Relaxed structures: HfTaNb4B8

Biaxial strain was applied to HfTaNb4B8 in the (001) plane. Positive strain is tensile. Indices refer to the conventional cell of the ordered crystal (C2/m). The atoms and the rest of the lattice relaxed, so that the only stress is the imposed one.

HfTaNb4B8 (C2/m), +0.75% biaxial strain in the (001) plane, relaxed in r2SCAN (VASP):
{"group": "C2/m", "cell": {"a": 4.616, "b": 14.219, "c": 4.569, "beta": 93.24}, "sites": [["B", "4g", 0, 0.4355, 0], ["B", "4h", 0, 0.0644, 0.5], ["B", "8j", 0.2494, 0.1321, 0.7504], ["Hf", "2d", 0, 0.5, 0.5], ["Nb", "8j", 0.2496, 0.1854, 0.25], ["Ta", "2a", 0, 0, 0]]}

HfTaNb4B8 (C2/m), +0.75% biaxial strain in the (001) plane, relaxed in PBEsol (VASP):
{"group": "C2/m", "cell": {"a": 4.591, "b": 14.153, "c": 4.545, "beta": 93.05}, "sites": [["B", "4g", 0, 0.4354, 0], ["B", "4h", 0, 0.0645, 0.5], ["B", "8j", 0.2493, 0.1326, 0.7505], ["Hf", "2d", 0, 0.5, 0.5], ["Nb", "8j", 0.2496, 0.1856, 0.25], ["Ta", "2a", 0, 0, 0]]}

HfTaNb4B8 (C2/m), +1.5% biaxial strain in the (001) plane, relaxed in r2SCAN (VASP):
{"group": "C2/m", "cell": {"a": 4.65, "b": 14.325, "c": 4.556, "beta": 93.28}, "sites": [["B", "4g", 0, 0.4355, 0], ["B", "4h", 0, 0.0644, 0.5], ["B", "8j", 0.2494, 0.1318, 0.7505], ["Hf", "2d", 0, 0.5, 0.5], ["Nb", "8j", 0.2495, 0.1853, 0.25], ["Ta", "2a", 0, 0, 0]]}

HfTaNb4B8 (C2/m), +1.5% biaxial strain in the (001) plane, relaxed in PBEsol (VASP):
{"group": "C2/m", "cell": {"a": 4.626, "b": 14.259, "c": 4.532, "beta": 93.09}, "sites": [["B", "4g", 0, 0.4353, 0], ["B", "4h", 0, 0.0645, 0.5], ["B", "8j", 0.2494, 0.1323, 0.7505], ["Hf", "2d", 0, 0.5, 0.5], ["Nb", "8j", 0.2496, 0.1855, 0.2501], ["Ta", "2a", 0, 0, 0]]}

HfTaNb4B8 (C2/m), +2.25% biaxial strain in the (001) plane, relaxed in r2SCAN (VASP):
{"group": "C2/m", "cell": {"a": 4.684, "b": 14.431, "c": 4.544, "beta": 93.32}, "sites": [["B", "4g", 0, 0.4354, 0], ["B", "4h", 0, 0.0644, 0.5], ["B", "8j", 0.2495, 0.1314, 0.7505], ["Hf", "2d", 0, 0.5, 0.5], ["Nb", "8j", 0.2495, 0.1851, 0.25], ["Ta", "2a", 0, 0, 0]]}

HfTaNb4B8 (C2/m), +2.25% biaxial strain in the (001) plane, relaxed in PBEsol (VASP):
{"group": "C2/m", "cell": {"a": 4.66, "b": 14.364, "c": 4.52, "beta": 93.13}, "sites": [["B", "4g", 0, 0.4352, 0], ["B", "4h", 0, 0.0646, 0.5], ["B", "8j", 0.2494, 0.1319, 0.7506], ["Hf", "2d", 0, 0.5, 0.5], ["Nb", "8j", 0.2496, 0.1853, 0.2501], ["Ta", "2a", 0, 0, 0]]}

HfTaNb4B8 (C2/m), +2.25% biaxial strain in the (001) plane, other dimensions held, relaxed in r2SCAN (VASP):
{"group": "C2/m", "cell": {"a": 4.684, "b": 14.431, "c": 4.582, "beta": 93.26}, "sites": [["B", "4g", 0, 0.4354, 0], ["B", "4h", 0, 0.0644, 0.5], ["B", "8j", 0.2494, 0.1316, 0.7505], ["Hf", "2d", 0, 0.5, 0.5], ["Nb", "8j", 0.2495, 0.1851, 0.25], ["Ta", "2a", 0, 0, 0]]}

HfTaNb4B8 (C2/m), +2.25% biaxial strain in the (001) plane, other dimensions held, relaxed in PBEsol (VASP):
{"group": "C2/m", "cell": {"a": 4.66, "b": 14.364, "c": 4.558, "beta": 93.09}, "sites": [["B", "4g", 0, 0.4353, 0], ["B", "4h", 0, 0.0645, 0.5], ["B", "8j", 0.2494, 0.1321, 0.7506], ["Hf", "2d", 0, 0.5, 0.5], ["Nb", "8j", 0.2496, 0.1853, 0.25], ["Ta", "2a", 0, 0, 0]]}
